Relaxed structures: R-3m LiRhO2(10-14) on Fm-3m SrF2(110)

4 cells of LiRhO2(10-14) on 3 of SrF2(110), with [20-2-1] along [001]; the film is strained by +0.9% and −0.9% in the plane and +0.2% along its normal. The learned potential PET-MAD placed the film on the substrate, for up to three pairs of terminations. DFT then relaxed up to 6 Å on each side of the interface, with the rest of the substrate held and the rest of the film rigid, and the same atoms of each slab alone.

The interface (54 F, 36 Li, 72 O, 36 Rh and 27 Sr atoms), relaxed in r2SCAN+rVV10:
225
Lattice="0 5.7739 0 -12.2482 0 0 0 0 50.4" pbc="T T F"
F -10.206 1.354 7.481
F -6.123 1.354 7.481
F -2.04 1.354 7.481
F -10.206 4.419 7.473
F -6.123 4.419 7.473
F -2.04 4.419 7.473
Sr -8.166 0 7.609
Sr -4.083 0 7.609
Sr 0 0 7.609
Sr -10.208 2.887 9.433
Sr -6.125 2.887 9.433
Sr -2.042 2.887 9.433
F -8.165 1.447 9.521
F -4.082 1.447 9.521
F 0.001 1.447 9.521
F -8.165 4.326 9.519
F -4.082 4.326 9.519
F 0.001 4.326 9.519
F -10.207 1.446 11.523
F -6.124 1.446 11.523
F -2.041 1.446 11.523
F -10.206 4.326 11.522
F -6.123 4.326 11.522
F -2.041 4.326 11.522
Sr -8.166 0 11.557
Sr -4.083 0 11.557
Sr -0.001 0 11.557
F -8.165 1.444 13.579
F -4.083 1.444 13.579
F 0 1.444 13.579
Sr -10.207 2.887 13.579
Sr -6.124 2.887 13.579
Sr -2.041 2.887 13.579
F -8.165 4.33 13.579
F -4.083 4.33 13.579
F 0 4.33 13.579
Sr -8.165 0 15.62
Sr -4.083 0 15.62
Sr 0 0 15.62
F -10.207 1.444 15.62
F -6.124 1.444 15.62
F -2.041 1.444 15.62
F -10.207 4.33 15.62
F -6.124 4.33 15.62
F -2.041 4.33 15.62
F -8.165 1.444 17.661
F -4.083 1.444 17.661
F 0 1.444 17.661
Sr -10.207 2.887 17.661
Sr -6.124 2.887 17.661
Sr -2.041 2.887 17.661
F -8.165 4.33 17.661
F -4.083 4.33 17.661
F 0 4.33 17.661
Sr -8.166 0.005 19.655
Sr -4.076 0.009 19.722
Sr -0.003 0.002 19.67
F -10.206 1.438 19.677
F -6.124 1.446 19.696
F -2.049 1.448 19.721
F -10.203 4.332 19.681
F -6.091 4.335 19.731
F -2.069 4.32 19.737
F -8.192 1.485 21.637
F -12.193 1.49 21.658
F -4.158 1.502 21.721
F -8.19 4.336 21.664
F -12.2 4.354 21.667
Sr -10.205 2.888 21.752
Sr -6.167 2.897 21.779
Sr -2.001 2.863 21.816
F -4.066 4.354 21.931
F -2.082 1.067 23.456
Sr -12.169 0.038 23.632
Sr -8.231 0.029 23.598
F -6.257 1.367 23.718
Sr -4.248 0.135 23.763
F -10.177 1.393 23.805
F -10.149 4.274 23.843
F -6.366 4.248 23.892
F -1.336 3.913 24.007
Li -10.099 1.294 25.878
Rh -10.004 4.121 25.988
Rh -6.841 4.094 26.015
O -8.399 5.468 26.017
Li -6.712 1.162 26.13
O -11.532 2.71 26.146
O -8.436 2.749 26.098
Rh -0.871 4.033 26.068
O -5.274 5.44 26.138
O -11.615 5.454 26.05
O -5.368 2.646 26.215
Rh -3.827 4.01 26.16
O -2.377 5.401 26.185
O -2.335 2.599 26.264
Li -0.956 1.056 26.37
Li -3.747 1.038 26.511
O -9.969 3.953 27.993
O -6.944 3.959 28.018
Li -8.481 5.512 28.005
Rh -8.453 2.579 28.14
O -3.873 3.952 28.14
O -0.761 3.97 28.085
Li -11.441 5.47 28.075
Rh -11.497 2.583 28.179
Rh -5.4 2.593 28.242
Li -5.473 5.449 28.196
O -9.98 1.202 28.271
O -6.907 1.215 28.282
O -0.806 1.233 28.32
Rh -2.32 2.602 28.285
Li -2.25 5.404 28.285
O -3.854 1.243 28.364
O -8.45 2.408 30.238
Rh -9.974 1.021 30.317
Rh -6.926 1.022 30.33
O -11.498 2.41 30.27
O -5.4 2.413 30.319
Rh -3.858 1.034 30.368
Rh -0.782 1.029 30.351
O -2.317 2.415 30.35
Li -9.96 3.885 30.358
Li -6.97 3.881 30.383
Li -3.876 3.878 30.441
Li -0.728 3.887 30.388
O -11.505 5.417 30.39
O -8.449 5.411 30.39
O -5.387 5.421 30.39
O -2.324 5.427 30.392
O -9.978 0.842 32.392
O -6.915 0.842 32.392
O -3.853 0.842 32.392
O -0.791 0.842 32.392
Li -11.509 2.348 32.442
Li -8.447 2.348 32.442
Li -5.385 2.348 32.442
Li -2.322 2.348 32.442
Rh -11.509 5.234 32.442
Rh -8.447 5.234 32.442
Rh -5.384 5.234 32.442
Rh -2.322 5.234 32.442
O -9.978 3.853 32.492
O -6.915 3.853 32.492
O -3.853 3.853 32.492
O -0.791 3.853 32.492
Li -9.978 0.783 34.546
Li -6.916 0.783 34.546
Li -3.853 0.783 34.546
Li -0.791 0.783 34.546
Rh -9.978 3.669 34.546
Rh -6.915 3.669 34.546
Rh -3.853 3.669 34.546
Rh -0.791 3.669 34.546
O -11.509 5.051 34.496
O -8.447 5.051 34.496
O -5.384 5.051 34.496
O -2.322 5.051 34.496
O -11.509 2.288 34.596
O -8.447 2.288 34.596
O -5.384 2.288 34.596
O -2.322 2.288 34.596
Rh -11.509 2.104 36.65
Rh -8.447 2.104 36.65
Rh -5.384 2.104 36.65
Rh -2.322 2.104 36.65
O -9.978 3.486 36.6
O -6.915 3.486 36.6
O -3.853 3.486 36.6
O -0.791 3.486 36.6
Li -11.509 4.991 36.65
Li -8.447 4.991 36.65
Li -5.385 4.991 36.65
Li -2.322 4.991 36.65
O -9.978 0.723 36.7
O -6.915 0.723 36.7
O -3.853 0.723 36.7
O -0.791 0.723 36.7
Rh -9.977 0.536 38.741
Rh -6.915 0.536 38.741
Rh -3.853 0.536 38.741
Rh -0.791 0.536 38.741
O -11.507 1.921 38.707
O -8.445 1.921 38.707
O -5.383 1.921 38.707
O -2.321 1.921 38.707
Li -9.992 3.443 38.674
Li -6.93 3.443 38.674
Li -3.868 3.443 38.674
Li -0.805 3.443 38.674
O -11.507 4.928 38.754
O -8.445 4.928 38.754
O -5.383 4.928 38.754
O -2.321 4.928 38.754
O -9.977 0.323 40.779
O -6.915 0.323 40.779
O -3.853 0.323 40.779
O -0.791 0.323 40.779
Rh -11.509 4.726 40.84
Rh -8.447 4.726 40.84
Rh -5.385 4.726 40.84
Rh -2.323 4.726 40.84
Li -11.521 1.817 40.897
Li -8.459 1.817 40.897
Li -5.396 1.817 40.897
Li -2.334 1.817 40.897
O -9.978 3.361 40.962
O -6.916 3.361 40.962
O -3.853 3.361 40.962
O -0.791 3.361 40.962
Li -9.981 0.423 42.894
Li -6.919 0.423 42.894
Li -3.857 0.423 42.894
Li -0.795 0.423 42.894
O -11.512 1.844 42.895
O -8.45 1.844 42.895
O -5.388 1.844 42.895
O -2.326 1.844 42.895
Rh -9.982 3.179 42.94
Rh -6.92 3.179 42.94
Rh -3.858 3.179 42.94
Rh -0.796 3.179 42.94
O -11.513 4.588 42.879
O -8.451 4.588 42.879
O -5.389 4.588 42.879
O -2.327 4.588 42.879

The strained slab of R-3m LiRhO2(10-14) alone (36 Li, 72 O and 36 Rh atoms), relaxed in r2SCAN+rVV10:
144
Lattice="0 5.7739 0 -12.2482 0 0 0 0 30.24" pbc="T T F"
Rh -9.974 4.18 6.701
Rh -6.912 4.18 6.701
Rh -3.85 4.18 6.7
Rh -0.788 4.18 6.7
O -11.505 5.496 6.728
O -8.443 5.497 6.728
O -5.381 5.497 6.728
O -2.319 5.497 6.728
Li -9.968 1.155 6.762
Li -6.906 1.156 6.762
Li -3.842 1.156 6.761
Li -0.786 1.156 6.762
O -11.505 2.754 6.774
O -8.443 2.754 6.774
O -5.381 2.754 6.774
O -2.319 2.753 6.774
O -9.973 3.965 8.67
O -6.911 3.965 8.67
O -3.849 3.965 8.67
O -0.787 3.965 8.67
Rh -11.504 2.609 8.797
Rh -8.442 2.609 8.797
Rh -5.38 2.61 8.797
Rh -2.318 2.609 8.797
Li -11.513 5.522 8.751
Li -8.449 5.522 8.752
Li -5.385 5.522 8.751
Li -2.326 5.521 8.752
O -9.973 1.244 8.88
O -6.911 1.244 8.88
O -3.849 1.244 8.88
O -0.787 1.244 8.88
Rh -9.973 1.031 10.917
Rh -6.911 1.031 10.917
Rh -3.849 1.031 10.917
Rh -0.787 1.031 10.917
O -11.504 2.41 10.885
O -8.442 2.41 10.885
O -5.38 2.41 10.885
O -2.318 2.41 10.885
Li -9.979 3.886 10.98
Li -6.917 3.886 10.98
Li -3.856 3.885 10.982
Li -0.793 3.885 10.981
O -11.504 5.42 10.961
O -8.442 5.42 10.961
O -5.38 5.42 10.961
O -2.318 5.42 10.961
O -9.973 0.845 12.966
O -6.911 0.845 12.966
O -3.849 0.845 12.966
O -0.787 0.845 12.966
Li -11.505 2.35 13.015
Li -8.443 2.35 13.015
Li -5.38 2.35 13.015
Li -2.318 2.35 13.015
Rh -11.505 5.237 13.015
Rh -8.443 5.237 13.015
Rh -5.38 5.237 13.015
Rh -2.318 5.237 13.015
O -9.973 3.856 13.066
O -6.911 3.856 13.066
O -3.849 3.856 13.066
O -0.787 3.856 13.066
Li -9.973 0.785 15.119
Li -6.911 0.785 15.119
Li -3.849 0.785 15.119
Li -0.787 0.785 15.119
Rh -9.973 3.672 15.119
Rh -6.911 3.672 15.119
Rh -3.849 3.672 15.119
Rh -0.787 3.672 15.119
O -11.505 5.054 15.069
O -8.442 5.054 15.069
O -5.38 5.054 15.069
O -2.318 5.054 15.069
O -11.505 2.291 15.169
O -8.442 2.291 15.169
O -5.38 2.291 15.169
O -2.318 2.291 15.169
Rh -11.505 2.107 17.223
Rh -8.443 2.107 17.223
Rh -5.38 2.107 17.223
Rh -2.318 2.107 17.223
O -9.973 3.489 17.173
O -6.911 3.489 17.173
O -3.849 3.489 17.173
O -0.787 3.489 17.173
Li -11.505 4.994 17.223
Li -8.443 4.994 17.223
Li -5.38 4.994 17.223
Li -2.318 4.994 17.223
O -9.973 0.726 17.273
O -6.911 0.726 17.273
O -3.849 0.726 17.273
O -0.787 0.726 17.273
Li -9.988 3.446 19.247
Li -6.925 3.446 19.247
Li -3.863 3.446 19.247
Li -0.801 3.446 19.247
Rh -9.973 0.539 19.314
Rh -6.911 0.539 19.314
Rh -3.849 0.539 19.314
Rh -0.787 0.539 19.314
O -11.503 1.924 19.28
O -8.441 1.924 19.28
O -5.379 1.924 19.28
O -2.317 1.924 19.28
O -11.503 4.931 19.327
O -8.441 4.931 19.327
O -5.379 4.931 19.327
O -2.317 4.931 19.327
O -9.973 0.326 21.352
O -6.911 0.326 21.352
O -3.849 0.326 21.352
O -0.787 0.326 21.352
Rh -11.505 4.729 21.413
Rh -8.443 4.729 21.413
Rh -5.381 4.729 21.413
Rh -2.319 4.729 21.413
Li -11.516 1.82 21.47
Li -8.454 1.82 21.47
Li -5.392 1.82 21.47
Li -2.33 1.82 21.47
O -9.973 3.364 21.536
O -6.911 3.364 21.536
O -3.849 3.364 21.536
O -0.787 3.364 21.536
Li -9.977 0.426 23.468
Li -6.915 0.426 23.468
Li -3.853 0.426 23.468
Li -0.791 0.426 23.468
O -11.508 1.847 23.469
O -8.446 1.847 23.469
O -5.384 1.847 23.469
O -2.322 1.847 23.469
Rh -9.978 3.182 23.514
Rh -6.916 3.182 23.514
Rh -3.854 3.182 23.514
Rh -0.792 3.182 23.514
O -11.509 4.59 23.452
O -8.447 4.59 23.452
O -5.384 4.59 23.452
O -2.322 4.59 23.452
